Relaxed point defects in TiZnIn2O6 (Ibca)

Each is one defect in a periodic cell, named by the atoms that it adds and removes. Nearby atoms may have rearranged, and its site needn't be the most stable one. Unless it was free, the lattice is the bulk crystal's, which may come from another functional.

Zn in place of one In atom (In15O48Ti8Zn9, charge -1), loosely relaxed in r2SCAN:
80
Lattice="0 0 9.7845 0 -9.8161 0 9.8827 0 0" pbc="T T T"
In 7.393 -9.479 0.016
In 2.494 -5.239 0.019
In 4.946 -7.36 0.419
In 9.882 -2.456 0.41
O 8.684 -8.107 1.12
O 1.217 -6.632 1.118
O 6.176 -3.159 1.125
O 3.683 -1.776 1.113
O 3.371 -8.705 1.193
O 6.531 -6.027 1.192
O 1.559 -3.79 1.2
O 8.306 -1.129 1.196
O 6.14 -8.653 1.682
O 3.755 -6.066 1.68
O 8.693 -3.756 1.696
O 1.174 -1.146 1.692
Ti 7.406 -2.485 2.428
Ti 2.479 -2.419 2.428
Zn 4.615 -9.696 2.524
Ti 7.498 -7.401 2.478
Ti 2.384 -7.315 2.483
Zn 5.274 -5.003 2.501
Zn 0.33 -4.88 2.504
Zn 9.548 -0.005 2.482
O 1.122 -8.639 3.233
O 8.767 -6.079 3.232
O 3.786 -3.779 3.224
O 6.083 -1.12 3.224
O 8.226 -8.687 3.661
O 3.739 -8.157 3.744
O 6.152 -6.568 3.742
O 1.666 -6.036 3.663
O 6.582 -3.775 3.672
O 3.288 -1.132 3.669
O 1.193 -3.259 3.752
O 8.677 -1.658 3.752
Zn -0.001 -7.363 4.443
In 4.941 -2.453 4.419
In 2.398 -9.416 4.874
In 7.483 -5.301 4.873
In 2.49 -4.544 4.892
In 7.392 -0.359 4.885
In 4.944 -7.36 5.275
In 0.001 -2.454 5.279
O 1.284 -7.825 5.923
O 8.599 -6.892 5.922
O 3.654 -3.003 5.971
O 6.231 -1.898 5.971
O 6.441 -8.785 6.094
O 3.445 -5.936 6.094
O 8.382 -3.878 6.093
O 1.501 -1.026 6.092
O 3.705 -8.609 6.556
O 6.178 -6.112 6.556
O 1.219 -3.693 6.586
O 8.665 -1.212 6.583
Ti 7.485 -7.396 7.259
Ti 2.399 -7.323 7.26
Ti 7.372 -2.467 7.315
Ti 2.51 -2.439 7.318
Zn 5.197 -9.646 7.467
Zn 4.685 -5.076 7.468
Zn 9.609 -4.772 7.462
Zn 0.277 -0.13 7.46
O 8.715 -8.746 8.142
O 1.167 -5.975 8.148
O 6.089 -3.836 8.145
O 3.795 -1.071 8.148
O 1.6 -8.629 8.523
O 8.285 -6.094 8.524
O 3.306 -3.7 8.556
O 6.578 -1.208 8.561
O 6.104 -8.218 8.653
O 3.779 -6.506 8.654
O 8.705 -3.299 8.66
O 1.177 -1.605 8.66
In 0.001 -7.362 9.35
In 4.943 -2.457 9.362
In 7.407 -4.599 9.78
In 2.473 -0.307 9.782

Ti in place of one O atom (In16O47Ti9Zn8, charge +2), loosely relaxed in r2SCAN:
80
Lattice="0 0 9.7845 0 -9.8161 0 9.8827 0 0" pbc="T T T"
In 9.831 -2.388 0.399
In 4.838 -7.068 0.669
O 3.582 -1.909 1.039
O 6.155 -3.129 1.134
O 3.449 -8.921 1.219
O 8.759 -8.077 1.205
O 1.545 -6.793 1.167
O 8.228 -1.027 1.183
O 6.727 -5.917 1.292
O 1.52 -3.935 1.33
O 8.637 -3.623 1.636
O 6.159 -8.527 1.7
O 1.123 -1.154 1.678
Ti 2.666 -5.264 2.177
Ti 2.424 -7.895 2.416
Ti 2.391 -2.32 2.378
Ti 7.37 -2.3 2.397
Zn 9.427 -9.799 2.488
Zn 4.756 -9.689 2.548
Ti 7.456 -7.323 2.455
Zn 5.555 -4.851 2.47
Zn 0.027 -4.566 2.698
O 3.792 -4.05 3.037
O 6.09 -1.074 3.233
O 8.802 -5.98 3.328
O 1.066 -8.843 3.361
O 1.831 -6.204 3.662
O 6.588 -3.676 3.719
O 8.68 -1.6 3.734
O 3.306 -1.31 3.677
O 8.226 -8.579 3.761
O 3.822 -8.329 3.758
O 6.149 -6.527 3.755
O 1.199 -3.361 3.812
In 4.969 -2.472 4.461
In 9.879 -7.367 4.556
In 2.486 -9.592 4.932
In 7.427 -5.218 4.938
In 7.408 -0.267 4.949
In 2.348 -4.681 5.095
In 4.96 -7.366 5.289
In 9.855 -2.426 5.291
O 3.755 -3.315 5.878
O 1.161 -8.266 6.025
O 6.109 -1.606 6.017
O 8.728 -6.486 6.087
O 8.247 -3.653 6.088
O 1.597 -1.238 6.084
O 6.538 -8.596 6.197
O 3.361 -6.146 6.163
O 3.78 -8.802 6.463
O 6.12 -5.967 6.528
O 8.719 -1.042 6.543
O 1.115 -3.801 6.611
Zn 4.76 -4.692 7.064
Zn 0.196 -9.629 7.226
Zn 5.254 -0.101 7.211
Ti 2.533 -7.533 7.339
Zn 9.561 -4.995 7.27
Ti 2.43 -2.448 7.332
Ti 7.453 -2.377 7.334
Ti 7.348 -7.28 7.459
O 1.214 -6.155 8.045
O 6.184 -3.676 8.08
O 3.753 -1.172 8.051
O 8.638 -8.566 8.161
O 3.493 -3.773 8.335
O 1.444 -8.815 8.577
O 8.421 -5.92 8.632
O 6.47 -0.991 8.587
O 3.668 -7.173 8.666
O 8.628 -3.022 8.651
O 1.325 -1.92 8.722
O 6.229 -7.683 8.858
In 4.968 -2.43 9.329
In 0.056 -7.323 9.431
In 2.63 -5.314 9.353
In 7.428 -4.481 9.73
In 2.518 -0.381 9.654
In 7.346 -9.323 9.778

Ti in place of one O atom (In16O47Ti9Zn8, charge +4), loosely relaxed in r2SCAN:
80
Lattice="0 0 9.7845 0 -9.8161 0 9.8827 0 0" pbc="T T T"
In 9.857 -2.488 0.347
In 4.856 -7.121 0.479
O 1.235 -6.67 1.099
O 6.237 -3.115 1.052
O 3.732 -1.77 1.12
O 8.295 -1.106 1.136
O 3.286 -8.759 1.182
O 8.683 -8.151 1.184
O 1.615 -3.813 1.159
O 6.667 -5.962 1.288
O 6.064 -8.596 1.666
O 8.725 -3.733 1.66
O 1.165 -1.176 1.682
Zn 5.627 -4.568 2.197
Ti 2.191 -7.709 2.304
Zn 4.66 -0.115 2.303
Ti 7.443 -7.425 2.355
Zn 0.32 -4.876 2.439
Ti 2.351 -2.403 2.359
Ti 7.484 -2.388 2.418
Zn 9.433 -0.039 2.434
O 3.934 -4.14 3.171
O 6.109 -1.149 3.178
O 1.028 -8.774 3.266
O 8.766 -6.049 3.277
O 1.958 -6.039 3.473
O 3.323 -1.195 3.618
O 3.68 -7.971 3.664
Ti 3.943 -5.992 3.66
O 6.656 -3.68 3.683
O 1.187 -3.283 3.723
O 8.729 -1.556 3.691
O 8.113 -8.579 3.769
O 5.839 -6.459 3.763
In 4.924 -2.503 4.424
In 9.778 -7.412 4.562
In 2.498 -9.524 4.901
In 7.423 -5.262 4.876
In 7.358 -0.385 4.884
In 2.163 -4.503 5.109
In 9.824 -2.403 5.26
In 5.152 -7.599 5.483
O 3.769 -5.791 5.52
O 1.459 -7.836 5.845
O 3.498 -3.01 5.879
O 8.214 -3.718 6.03
O 6.045 -1.715 5.998
O 8.735 -6.524 6.101
O 1.455 -1.063 6.095
O 6.649 -8.788 6.263
O 3.799 -8.793 6.486
O 8.596 -1.166 6.543
O 6.236 -6.116 6.563
O 1.016 -3.74 6.627
Zn 5.234 -0.237 7.217
Zn 9.523 -4.972 7.314
Ti 7.396 -2.51 7.283
Ti 2.47 -2.432 7.312
Ti 2.401 -7.515 7.425
Zn 4.728 -5.043 7.366
Ti 7.436 -7.364 7.463
Zn 0.189 -0.213 7.48
O 1.252 -6.101 8.114
O 6.097 -3.822 8.092
O 3.689 -1.175 8.096
O 8.738 -8.729 8.174
O 3.819 -6.607 8.3
O 3.326 -3.796 8.444
O 1.599 -8.73 8.554
O 8.382 -6.038 8.623
O 8.644 -3.199 8.582
O 1.137 -1.652 8.64
O 6.446 -1.139 8.56
O 6.231 -7.875 8.792
In 4.92 -2.505 9.316
In 9.871 -7.38 9.367
In 7.317 -9.483 9.748
In 2.55 -5.277 9.725
In 7.461 -4.548 9.724
In 2.485 -0.422 9.735

Ti in place of one O atom (In16O47Ti9Zn8, charge +6), loosely relaxed in r2SCAN:
80
Lattice="0 0 9.7845 0 -9.8161 0 9.8827 0 0" pbc="T T T"
In 7.526 -4.487 0.06
In 0.03 -2.432 0.312
O 3.78 -1.599 1.031
O 8.447 -8.1 1.093
O 1.662 -3.745 1.136
O 0.984 -6.501 1.173
O 6.236 -3.064 1.196
O 8.346 -1.101 1.188
O 6.292 -6.081 1.405
O 5.633 -8.747 1.481
O 3.561 -6.38 1.543
O 8.759 -3.742 1.646
O 1.266 -1.118 1.592
Ti 4.929 -7.319 2.338
Zn 5.384 -4.484 2.302
Zn 4.732 -0.463 2.286
Ti 2.436 -2.49 2.391
Ti 2.053 -7.162 2.546
Zn 0.32 -4.742 2.491
Ti 7.518 -2.405 2.46
Zn 9.63 -0.112 2.477
Ti 7.741 -7.257 2.558
O 3.807 -3.784 3.138
O 1.169 -8.661 3.212
O 8.721 -5.955 3.33
O 6.245 -1.146 3.257
O 3.68 -7.984 3.583
O 3.427 -1.16 3.636
O 8.389 -8.622 3.687
O 6.134 -6.85 3.744
O 6.605 -3.747 3.736
O 1.248 -3.22 3.665
O 8.794 -1.594 3.731
O 1.458 -5.983 3.79
In 5.002 -2.441 4.532
In 9.864 -7.373 4.692
In 2.511 -9.531 4.833
In 7.451 -0.316 4.843
In 2.537 -4.534 4.863
In 7.319 -5.199 5.023
In 0.054 -2.465 5.23
In 4.911 -7.399 5.435
O 6.659 -8.603 5.976
O 3.838 -3.299 6.012
O 1.655 -1.221 5.988
O 1.179 -8.284 6.077
O 8.706 -6.459 6.148
O 3.248 -6.112 6.078
O 8.264 -3.672 6.077
O 6.179 -1.59 6.088
O 1.204 -3.8 6.441
O 3.73 -8.757 6.468
O 8.8 -1.057 6.527
O 6.049 -6.039 6.555
Zn 4.516 -4.791 7.156
Ti 7.636 -2.25 7.242
Ti 7.574 -7.556 7.256
Ti 2.425 -7.373 7.336
Zn 9.606 -4.831 7.296
Ti 2.433 -2.477 7.288
Zn 5.213 -0.098 7.278
Zn 0.46 -0.012 7.328
O 3.799 -1.241 8.05
O 8.74 -8.758 8.09
O 1.036 -6.119 8.101
O 6.092 -8.436 8.449
O 3.146 -3.775 8.51
O 1.151 -1.657 8.515
O 3.612 -6.726 8.636
O 8.742 -3.363 8.557
O 6.634 -1.469 8.646
O 1.619 -8.659 8.731
O 7.88 -6.298 8.78
O 5.693 -4.486 8.755
In 5.578 -6.592 9.188
In 4.899 -2.607 9.333
In 9.778 -7.403 9.381
In 2.508 -0.43 9.634
In 2.356 -5.298 9.681
In 7.275 -9.578 9.776

Ti in place of one O atom (In16O47Ti9Zn8, charge -2), loosely relaxed in r2SCAN:
80
Lattice="0 0 9.7845 0 -9.8161 0 9.8827 0 0" pbc="T T T"
In 7.295 -9.327 0.053
In 0.023 -2.348 0.412
In 4.857 -6.995 0.658
O 1.666 -3.692 1.07
O 6.207 -3.124 1.075
O 3.765 -1.544 1.07
O 8.218 -1.061 1.19
O 3.381 -8.7 1.268
O 8.791 -8.183 1.251
O 6.976 -5.979 1.321
O 1.268 -6.359 1.647
O 8.728 -3.658 1.633
O 6.131 -8.56 1.698
O 1.156 -1.039 1.66
Ti 2.922 -5.115 1.954
Zn 5.546 -4.919 2.371
Ti 2.47 -2.458 2.376
Ti 7.416 -2.33 2.4
Zn 4.686 -0.047 2.409
Zn 9.56 -9.713 2.491
Ti 7.474 -7.325 2.547
Zn 0.134 -4.84 2.481
Ti 2.62 -7.631 2.56
O 3.944 -3.613 2.768
O 6.127 -1.137 3.227
O 1.167 -8.59 3.379
O 8.724 -6 3.385
O 3.184 -6.092 3.618
O 6.567 -3.744 3.679
O 1.198 -3.494 3.662
O 8.711 -1.627 3.728
O 3.278 -1.309 3.703
O 8.358 -8.606 3.831
O 3.947 -8.524 3.767
O 6.149 -6.625 3.759
In 4.889 -2.544 4.439
In 0.123 -7.183 4.728
In 2.417 -9.614 4.853
In 7.366 -5.241 4.932
In 7.387 -0.275 4.907
In 4.797 -7.294 5.248
In 2.005 -5.049 5.163
In 9.86 -2.553 5.205
O 3.585 -3.515 5.745
O 1.606 -1.379 5.906
O 6.061 -1.64 5.987
O 8.231 -3.695 6.092
O 6.454 -8.623 6.188
O 1.06 -8.511 6.15
O 8.554 -6.555 6.172
O 3.705 -8.838 6.39
O 3.284 -6.19 6.465
O 6.01 -5.962 6.472
O 8.685 -1.1 6.502
O 1.033 -3.761 6.782
Zn 4.693 -4.625 6.983
Zn 5.176 -0.12 7.164
Zn 9.513 -5.06 7.251
Ti 2.349 -2.423 7.288
Ti 7.436 -2.381 7.337
Zn 0.123 -9.776 7.409
Ti 2.464 -7.705 7.404
Ti 7.294 -7.38 7.425
O 1.124 -6.256 8.042
O 6.149 -3.671 8.065
O 3.676 -1.11 8.05
O 8.545 -8.592 8.204
O 3.47 -3.647 8.314
O 1.183 -1.651 8.585
O 6.442 -0.965 8.555
O 8.408 -5.905 8.663
O 8.59 -2.945 8.676
O 1.263 -8.766 8.769
O 3.578 -7.547 8.752
O 6.182 -7.628 8.872
In 2.636 -5.353 9.156
In 4.937 -2.374 9.334
In 0.001 -7.227 9.583
In 7.449 -4.457 9.747
In 2.484 -0.276 9.748

Ti in place of one O atom (In16O47Ti9Zn8, charge -4), loosely relaxed in r2SCAN:
80
Lattice="0 0 9.7845 0 -9.8161 0 9.8827 0 0" pbc="T T T"
In 7.282 -9.338 0.042
In 0.026 -2.342 0.4
In 4.809 -6.951 0.58
O 1.692 -3.612 1.084
O 6.215 -3.137 1.069
O 3.785 -1.456 1.07
O 8.202 -1.089 1.174
O 3.33 -8.599 1.257
O 8.763 -8.264 1.276
O 7.033 -6.02 1.286
O 1.155 -1.02 1.648
O 6.091 -8.56 1.674
O 8.743 -3.638 1.658
Ti 2.96 -5.052 1.985
O 1.396 -6.212 2.159
Zn 5.564 -4.995 2.394
Ti 2.465 -2.445 2.418
Ti 7.409 -2.324 2.404
Zn 4.679 -0.041 2.396
Zn 9.595 -9.713 2.492
Ti 7.503 -7.369 2.506
Zn 0.119 -4.785 2.549
Ti 2.699 -7.562 2.661
O 3.986 -3.533 2.751
O 6.141 -1.135 3.242
O 1.24 -8.628 3.372
O 8.724 -6.024 3.366
O 3.46 -6.01 3.626
O 6.187 -6.66 3.735
O 6.567 -3.77 3.672
O 1.23 -3.424 3.696
O 8.718 -1.643 3.741
O 3.334 -1.279 3.717
O 8.399 -8.636 3.826
O 3.982 -8.537 3.789
In 4.898 -2.563 4.463
In 0.161 -7.202 4.677
In 2.448 -9.637 4.886
In 7.375 -5.275 4.916
In 7.409 -0.273 4.919
In 4.861 -7.331 5.247
In 2.056 -5.095 5.163
In 9.87 -2.534 5.247
O 3.603 -3.512 5.808
O 1.667 -1.427 5.922
O 6.075 -1.651 5.99
O 1.03 -8.577 6.094
O 8.557 -6.642 6.072
O 8.219 -3.707 6.081
O 6.438 -8.645 6.153
O 3.398 -6.244 6.334
O 3.703 -8.863 6.43
O 6.035 -5.96 6.465
O 8.691 -1.106 6.527
O 1.01 -3.758 6.781
Zn 4.632 -4.73 7.063
Zn 9.462 -5.089 7.179
Zn 5.182 -0.112 7.191
Ti 2.368 -2.483 7.311
Ti 7.393 -2.401 7.347
Ti 2.397 -7.673 7.358
Ti 7.29 -7.34 7.44
Zn 0.104 -9.744 7.451
O 1.159 -6.268 7.571
O 6.102 -3.661 8.059
O 3.692 -1.179 8.059
O 8.532 -8.569 8.222
O 8.127 -5.853 8.418
O 3.392 -3.783 8.404
O 1.184 -1.632 8.586
O 6.435 -0.999 8.562
O 1.286 -8.728 8.729
O 3.493 -7.33 8.719
O 8.583 -2.964 8.676
O 6.096 -7.741 8.827
In 2.258 -5.422 9.231
In 4.886 -2.43 9.36
In 9.818 -7.045 9.637
In 7.481 -4.461 9.765
In 2.465 -0.23 9.751

Ti in place of one O atom (In16O47Ti9Zn8, charge +3, atomic moments summing to 0.9 μB), loosely relaxed in r2SCAN:
80
Lattice="0 0 9.7845 0 -9.8161 0 9.8827 0 0" pbc="T T T"
In 9.863 -2.484 0.355
In 4.868 -7.113 0.476
O 6.248 -3.112 1.048
O 1.241 -6.635 1.096
O 3.745 -1.772 1.122
O 8.307 -1.098 1.146
O 3.307 -8.754 1.167
O 8.683 -8.142 1.188
O 1.616 -3.815 1.154
O 6.679 -5.955 1.273
O 6.069 -8.599 1.664
O 8.734 -3.731 1.666
O 1.18 -1.192 1.69
Zn 5.623 -4.573 2.196
Ti 2.221 -7.682 2.3
Zn 4.652 -0.097 2.326
Ti 7.431 -7.413 2.387
Zn 0.328 -4.891 2.445
Ti 2.369 -2.434 2.375
Ti 7.487 -2.382 2.419
Zn 9.468 -0.026 2.44
O 3.903 -4.13 3.124
O 6.113 -1.148 3.176
O 1.05 -8.783 3.294
O 8.734 -6.043 3.263
Ti 3.901 -6.038 3.523
O 1.8 -6.058 3.593
O 3.331 -1.212 3.625
O 3.691 -8.042 3.707
O 5.886 -6.49 3.747
O 6.647 -3.678 3.681
O 1.212 -3.274 3.739
O 8.732 -1.56 3.695
O 8.144 -8.579 3.766
In 4.917 -2.52 4.42
In 9.835 -7.365 4.532
In 2.498 -9.523 4.898
In 7.406 -5.275 4.867
In 7.358 -0.369 4.877
In 2.167 -4.552 5.129
In 9.833 -2.408 5.258
In 5.111 -7.559 5.468
O 3.765 -5.814 5.508
O 1.426 -7.893 5.901
O 3.503 -3.027 5.887
O 8.205 -3.721 6.026
O 6.041 -1.705 5.993
O 8.747 -6.524 6.082
O 1.463 -1.069 6.098
O 6.629 -8.765 6.239
O 3.799 -8.789 6.516
O 8.598 -1.162 6.534
O 6.244 -6.107 6.573
O 1.013 -3.736 6.632
Zn 5.238 -0.213 7.225
Zn 4.701 -5.035 7.317
Zn 9.526 -4.984 7.302
Ti 7.393 -2.508 7.273
Ti 2.471 -2.429 7.307
Ti 2.405 -7.538 7.436
Ti 7.434 -7.367 7.439
Zn 0.195 -0.2 7.476
O 1.251 -6.104 8.107
O 6.086 -3.814 8.077
O 3.688 -1.175 8.095
O 8.739 -8.724 8.172
O 3.816 -6.596 8.31
O 3.322 -3.788 8.449
O 1.595 -8.73 8.588
O 8.384 -6.03 8.61
O 8.634 -3.179 8.587
O 1.133 -1.645 8.644
O 6.446 -1.122 8.561
O 6.237 -7.873 8.784
In 4.923 -2.5 9.315
In 9.866 -7.371 9.377
In 2.547 -5.278 9.71
In 7.462 -4.543 9.714
In 7.324 -9.469 9.762
In 2.488 -0.43 9.754

Ti in place of one O atom (In16O47Ti9Zn8, charge +1, atomic moments summing to 0.9 μB), loosely relaxed in r2SCAN:
80
Lattice="0 0 9.7845 0 -9.8161 0 9.8827 0 0" pbc="T T T"
In 7.339 -9.322 0.004
In 9.857 -2.406 0.426
In 4.831 -7.045 0.682
O 3.6 -1.897 1.043
O 6.151 -3.147 1.129
O 3.457 -8.917 1.211
O 8.759 -8.11 1.207
O 1.489 -6.797 1.193
O 8.219 -1.044 1.185
O 6.795 -5.922 1.306
O 1.53 -3.889 1.352
O 6.155 -8.525 1.699
O 8.646 -3.637 1.657
O 1.135 -1.146 1.685
Ti 2.744 -5.316 2.132
Ti 2.41 -7.895 2.407
Zn 5.513 -4.871 2.448
Ti 2.415 -2.367 2.382
Ti 7.38 -2.317 2.401
Zn 9.439 -9.809 2.484
Zn 4.742 -9.701 2.541
Ti 7.459 -7.317 2.455
Zn 0.086 -4.611 2.679
O 3.747 -3.969 3.076
O 6.095 -1.078 3.226
O 8.802 -5.979 3.331
O 1.063 -8.845 3.371
O 3.823 -8.312 3.746
O 1.823 -6.189 3.672
O 6.569 -3.696 3.708
O 8.667 -1.608 3.742
O 3.317 -1.28 3.669
O 8.241 -8.582 3.768
O 6.151 -6.538 3.758
O 1.169 -3.352 3.835
In 4.957 -2.473 4.442
In 0.012 -7.352 4.555
In 2.481 -9.592 4.918
In 7.428 -5.216 4.926
In 7.401 -0.261 4.941
In 2.356 -4.669 5.074
In 4.953 -7.36 5.289
In 9.849 -2.428 5.299
O 3.754 -3.304 5.877
O 1.155 -8.281 6.03
O 6.108 -1.607 6.011
O 8.72 -6.488 6.086
O 8.243 -3.656 6.099
O 1.594 -1.238 6.08
O 6.532 -8.594 6.204
O 3.367 -6.135 6.17
O 3.778 -8.806 6.442
O 6.123 -5.959 6.523
O 8.713 -1.039 6.543
O 1.122 -3.804 6.623
Zn 4.762 -4.679 7.048
Zn 0.196 -9.636 7.233
Zn 9.574 -5.013 7.25
Zn 5.239 -0.105 7.203
Ti 2.531 -7.539 7.339
Ti 2.429 -2.441 7.33
Ti 7.453 -2.376 7.341
Ti 7.346 -7.278 7.462
O 1.211 -6.178 8.017
O 6.188 -3.673 8.081
O 3.744 -1.158 8.06
O 8.628 -8.565 8.161
O 3.504 -3.75 8.319
O 1.434 -8.822 8.583
O 8.432 -5.908 8.628
O 6.463 -0.981 8.585
O 3.662 -7.21 8.664
O 8.621 -2.995 8.67
O 1.314 -1.916 8.716
O 6.233 -7.656 8.868
In 2.611 -5.297 9.316
In 4.968 -2.424 9.332
In 0.051 -7.327 9.438
In 7.441 -4.477 9.739
In 2.502 -0.386 9.676

Ti in place of one O atom (In16O47Ti9Zn8, charge +5, atomic moments summing to 0.7 μB), loosely relaxed in r2SCAN:
80
Lattice="0 0 9.7845 0 -9.8161 0 9.8827 0 0" pbc="T T T"
In 7.54 -4.485 0.058
In 0.058 -2.423 0.321
O 8.46 -8.093 1.072
O 0.987 -6.519 1.148
O 1.645 -3.781 1.136
O 3.777 -1.768 1.093
O 6.245 -3.091 1.189
O 8.345 -1.101 1.189
O 6.294 -6.083 1.387
O 5.724 -8.756 1.527
O 3.583 -6.354 1.544
O 8.764 -3.741 1.646
O 1.244 -1.175 1.674
Zn 4.691 -0.465 2.246
Ti 4.932 -7.336 2.326
Zn 5.361 -4.492 2.304
Ti 2.446 -2.515 2.37
Ti 7.726 -7.274 2.533
Ti 2.067 -7.209 2.497
Zn 0.33 -4.753 2.493
Ti 7.511 -2.411 2.456
Zn 9.628 -0.132 2.497
O 1.156 -8.682 3.212
O 3.805 -3.825 3.196
O 6.223 -1.156 3.234
O 8.709 -5.964 3.309
O 3.691 -7.985 3.585
O 3.425 -1.161 3.643
O 8.374 -8.631 3.672
O 6.124 -6.838 3.732
O 6.605 -3.745 3.731
O 1.238 -3.275 3.687
O 8.777 -1.605 3.746
O 1.48 -6.025 3.76
In 4.982 -2.444 4.53
In 9.87 -7.366 4.655
In 2.506 -9.533 4.823
In 7.428 -0.319 4.83
In 2.518 -4.538 4.886
In 7.322 -5.202 5.007
In 0.071 -2.463 5.23
In 4.893 -7.384 5.422
O 6.65 -8.595 5.961
O 1.18 -8.274 6.034
O 3.827 -3.265 6.035
O 1.653 -1.205 6.01
O 8.707 -6.463 6.126
O 3.252 -6.096 6.081
O 8.256 -3.675 6.082
O 6.179 -1.586 6.084
O 3.729 -8.755 6.459
O 6.048 -6.035 6.542
O 1.204 -3.76 6.481
O 8.803 -1.059 6.531
Zn 4.507 -4.771 7.139
Ti 7.567 -7.549 7.236
Ti 7.636 -2.248 7.241
Ti 2.403 -7.39 7.334
Zn 9.609 -4.81 7.289
Zn 5.201 -0.088 7.287
Zn 0.468 -0.016 7.335
Ti 2.441 -2.419 7.353
O 8.715 -8.757 8.071
O 1.03 -6.087 8.09
O 3.811 -1.212 8.102
O 6.091 -8.424 8.448
O 3.157 -3.782 8.508
O 1.562 -8.634 8.626
O 3.603 -6.743 8.633
O 8.754 -3.339 8.562
O 1.217 -1.583 8.597
O 6.635 -1.467 8.647
O 5.711 -4.48 8.731
O 7.887 -6.283 8.76
In 5.569 -6.578 9.172
In 9.773 -7.391 9.348
In 4.896 -2.615 9.333
In 2.358 -5.302 9.671
In 7.279 -9.575 9.772
In 2.582 -0.256 9.781

Ti in place of one O atom (In16O47Ti9Zn8, charge -1, atomic moments summing to 0.9 μB), relaxed in r2SCAN:
80
Lattice="0 0 9.7845 0 -9.8161 0 9.8827 0 0" pbc="T T T"
In 7.304 -9.326 0.04
In 0.028 -2.358 0.408
In 4.877 -7.008 0.63
O 1.719 -3.665 1.133
O 6.206 -3.131 1.084
O 3.772 -1.498 1.087
O 8.224 -1.063 1.193
O 3.359 -8.666 1.266
O 8.783 -8.176 1.252
O 6.94 -5.977 1.317
O 1.267 -6.369 1.643
O 8.744 -3.659 1.628
O 6.129 -8.559 1.688
O 1.158 -1.041 1.67
Ti 2.931 -5.122 1.908
Zn 5.562 -4.921 2.386
Ti 2.448 -2.344 2.384
Ti 7.419 -2.322 2.395
Zn 4.711 -0.015 2.403
Zn 9.535 -9.71 2.495
Ti 7.471 -7.326 2.547
Zn 0.136 -4.819 2.535
Ti 2.581 -7.658 2.579
O 3.892 -3.65 2.701
O 6.115 -1.146 3.22
O 1.161 -8.624 3.38
O 8.708 -5.999 3.376
O 3.166 -6.094 3.56
O 6.551 -3.751 3.685
O 1.192 -3.442 3.675
O 8.699 -1.628 3.727
O 3.276 -1.322 3.724
O 8.342 -8.604 3.831
O 3.92 -8.532 3.774
O 6.135 -6.627 3.758
In 4.891 -2.561 4.426
In 0.107 -7.182 4.731
In 2.423 -9.622 4.893
In 7.361 -5.245 4.941
In 7.385 -0.282 4.913
In 2.02 -5.03 5.146
In 9.857 -2.537 5.223
In 4.81 -7.319 5.264
O 3.599 -3.523 5.73
O 1.608 -1.376 5.937
O 6.06 -1.651 5.981
O 1.061 -8.501 6.141
O 8.235 -3.697 6.094
O 6.461 -8.628 6.19
O 8.557 -6.548 6.169
O 3.713 -8.846 6.412
O 3.278 -6.203 6.436
O 6.01 -5.967 6.475
O 8.686 -1.099 6.506
O 1.043 -3.768 6.788
Zn 4.705 -4.626 6.978
Zn 5.19 -0.137 7.164
Zn 9.512 -5.058 7.256
Ti 2.35 -2.442 7.299
Ti 7.435 -2.387 7.341
Zn 0.119 -9.77 7.406
Ti 2.456 -7.699 7.389
Ti 7.303 -7.372 7.422
O 1.124 -6.258 8.03
O 6.155 -3.671 8.07
O 3.69 -1.125 8.056
O 8.544 -8.592 8.195
O 3.483 -3.66 8.313
O 1.207 -1.67 8.617
O 6.445 -0.976 8.562
O 3.565 -7.518 8.747
O 8.415 -5.908 8.672
O 8.597 -2.949 8.678
O 1.267 -8.773 8.757
O 6.189 -7.642 8.859
In 2.641 -5.364 9.139
In 4.932 -2.383 9.349
In 0.002 -7.242 9.571
In 7.448 -4.462 9.745
In 2.516 -0.251 9.711

Ti in place of one O atom (In16O47Ti9Zn8, charge -3, atomic moments summing to 0.9 μB), loosely relaxed in r2SCAN:
80
Lattice="0 0 9.7845 0 -9.8161 0 9.8827 0 0" pbc="T T T"
In 7.29 -9.339 0.031
In 0.035 -2.362 0.408
In 4.83 -6.962 0.556
O 6.213 -3.147 1.079
O 3.785 -1.427 1.09
O 3.32 -8.572 1.248
O 1.753 -3.605 1.167
O 8.207 -1.089 1.181
O 8.768 -8.254 1.27
O 7.012 -6.014 1.274
O 6.098 -8.556 1.661
O 8.757 -3.641 1.658
O 1.157 -1.018 1.655
Ti 2.979 -5.08 1.977
O 1.405 -6.239 2.134
Zn 5.591 -5.001 2.392
Ti 2.438 -2.334 2.432
Ti 7.412 -2.315 2.396
Zn 4.711 -0.018 2.385
Zn 9.568 -9.713 2.499
Ti 7.509 -7.363 2.504
Zn 0.142 -4.783 2.568
Ti 2.672 -7.603 2.68
O 3.918 -3.562 2.711
O 6.125 -1.153 3.237
O 1.238 -8.66 3.382
O 8.723 -6.017 3.352
O 3.472 -6.036 3.595
O 6.188 -6.666 3.73
O 6.549 -3.776 3.672
O 1.215 -3.375 3.701
O 8.705 -1.646 3.743
O 3.319 -1.307 3.748
O 3.975 -8.57 3.794
O 8.387 -8.634 3.82
In 4.902 -2.59 4.458
In 0.15 -7.202 4.675
In 2.452 -9.642 4.925
In 7.371 -5.274 4.918
In 7.405 -0.278 4.923
In 2.055 -5.075 5.146
In 4.87 -7.343 5.242
In 9.864 -2.522 5.261
O 3.608 -3.512 5.806
O 6.07 -1.657 5.984
O 1.657 -1.416 5.956
O 1.031 -8.558 6.089
O 6.444 -8.647 6.149
O 8.555 -6.637 6.066
O 8.218 -3.705 6.079
O 3.391 -6.244 6.3
O 3.713 -8.858 6.45
O 6.033 -5.963 6.467
O 8.686 -1.102 6.534
O 1.015 -3.758 6.782
Zn 4.629 -4.739 7.067
Zn 9.455 -5.082 7.175
Zn 5.194 -0.118 7.195
Ti 2.4 -7.651 7.345
Ti 2.372 -2.497 7.32
Ti 7.388 -2.405 7.349
Zn 0.103 -9.734 7.438
Ti 7.288 -7.338 7.43
O 1.148 -6.264 7.55
O 6.103 -3.66 8.065
O 3.7 -1.189 8.067
O 8.539 -8.561 8.221
O 8.133 -5.861 8.422
O 3.398 -3.793 8.413
O 1.204 -1.658 8.625
O 6.438 -1.007 8.566
O 1.292 -8.727 8.715
O 3.48 -7.274 8.718
O 8.587 -2.957 8.68
O 6.089 -7.761 8.809
In 2.233 -5.412 9.219
In 4.887 -2.431 9.374
In 9.816 -7.056 9.614
In 2.486 -0.217 9.722
In 7.488 -4.459 9.759
